Relaxed point defects in CuHg2AlTe4 (I-42m)

Each is one defect in a periodic cell, named by the atoms that it adds and removes. Nearby atoms may have rearranged, and its site needn't be the most stable one. Unless it was free, the lattice is the bulk crystal's, which may come from another functional.

Cu in place of one Hg atom (Al16Cu17Hg31Te64, charge -1), relaxed in r2SCAN:
128
Lattice="12.5356 12.5356 0 -12.5356 12.5356 0 0 12.5356 12.6987" pbc="T T T"
Cu -6.263 6.305 0.002
Al -9.397 9.449 0.01
Al -3.14 9.437 0
Al 3.122 9.435 0.008
Al 9.406 9.446 0.01
Cu -6.275 12.581 0.005
Cu -0.003 12.572 0
Al -3.133 15.707 0
Cu -0.001 18.851 -0.001
Cu 0.027 0.095 0.061
Al -3.098 3.186 0.052
Cu -0.036 6.249 0.057
Al -9.45 15.677 0.063
Te -4.676 7.815 1.422
Te 1.59 7.803 1.42
Te -7.795 11.024 1.422
Te -1.508 10.994 1.408
Te 4.757 11.003 1.402
Te -4.693 14.105 1.421
Te 1.577 14.096 1.415
Te 7.862 14.076 1.414
Te -7.798 17.281 1.405
Te -1.513 17.277 1.405
Te 4.76 17.263 1.407
Te -4.691 20.359 1.413
Te 1.574 20.369 1.419
Te -1.527 23.56 1.413
Te -1.396 4.596 1.516
Te -11.107 14.248 1.549
Hg -3.044 6.151 3.109
Hg -9.508 12.556 3.09
Cu -0.01 3.141 3.173
Hg -0.011 9.306 3.174
Hg -3.131 12.476 3.164
Hg 3.153 12.483 3.18
Hg -6.325 15.62 3.175
Hg -0.01 15.619 3.176
Hg 6.304 15.61 3.177
Hg -9.454 18.653 3.24
Hg -3.129 18.754 3.182
Hg 3.147 18.755 3.166
Hg -6.28 21.876 3.191
Hg -0.005 21.931 3.173
Hg 6.259 21.886 3.16
Hg -3.05 25.111 3.256
Te -11.116 17.1 4.828
Te -1.459 26.809 4.8
Te -1.63 7.851 4.941
Te -4.711 10.963 4.937
Te 1.549 10.962 4.928
Te -7.91 14.118 4.934
Te -1.624 14.138 4.941
Te 4.652 14.146 4.942
Te -4.719 17.225 4.931
Te 1.554 17.234 4.934
Te 7.84 17.238 4.925
Te -7.904 20.387 4.937
Te -1.613 20.414 4.937
Te 4.647 20.408 4.946
Te -4.705 23.512 4.921
Te 1.567 23.509 4.934
Al 0.025 6.267 6.298
Cu -3.129 9.434 6.347
Cu 3.135 9.438 6.342
Al -6.271 12.584 6.343
Al 6.275 12.576 6.346
Cu -9.455 15.731 6.287
Cu -3.134 15.713 6.348
Cu 9.462 15.675 6.275
Al -6.272 18.841 6.348
Al 6.274 18.833 6.34
Cu -3.134 21.986 6.342
Cu 3.133 21.98 6.35
Al -0.016 25.155 6.287
Al 0 12.575 6.35
Cu 3.133 15.71 6.35
Al -0.001 18.848 6.351
Te -7.843 17.217 7.736
Te -10.914 20.391 7.735
Te -4.643 20.408 7.749
Te -1.544 23.517 7.732
Te -4.621 26.686 7.722
Te 1.625 26.676 7.74
Te -1.552 29.755 7.74
Te -1.554 10.957 7.765
Te -4.644 14.142 7.757
Te 1.622 14.138 7.759
Te -1.552 17.23 7.765
Te 4.717 17.224 7.764
Te 1.622 20.408 7.761
Te 7.896 20.397 7.756
Te -7.825 23.501 7.76
Te 4.714 23.501 7.766
Hg 0.011 15.615 9.541
Hg 3.115 18.725 9.533
Hg -3.146 18.752 9.532
Hg -6.26 21.885 9.522
Hg -0.025 21.88 9.52
Hg 6.278 21.878 9.521
Hg -9.404 25.013 9.543
Hg -3.144 25.015 9.503
Hg 3.106 25.024 9.518
Hg 9.407 25.03 9.534
Hg -6.257 28.115 9.521
Hg 0.006 28.15 9.503
Hg 6.275 28.175 9.521
Hg -3.12 31.264 9.52
Hg 3.13 31.286 9.514
Hg 0.04 34.424 9.528
Te -1.577 14.093 11.299
Te -4.739 17.266 11.313
Te 1.507 17.268 11.312
Te -1.575 20.342 11.311
Te -7.848 20.365 11.289
Te 4.683 20.363 11.284
Te -4.756 23.547 11.293
Te 1.503 23.535 11.29
Te 7.78 23.54 11.291
Te -11.031 23.562 11.326
Te -7.866 26.638 11.312
Te -1.579 26.632 11.282
Te 4.686 26.636 11.28
Te -4.76 29.802 11.289
Te 1.507 29.81 11.287
Te -1.577 32.905 11.281
Cu 6.263 18.837 12.697
Cu 6.27 25.118 12.697
Al 3.129 28.247 12.696
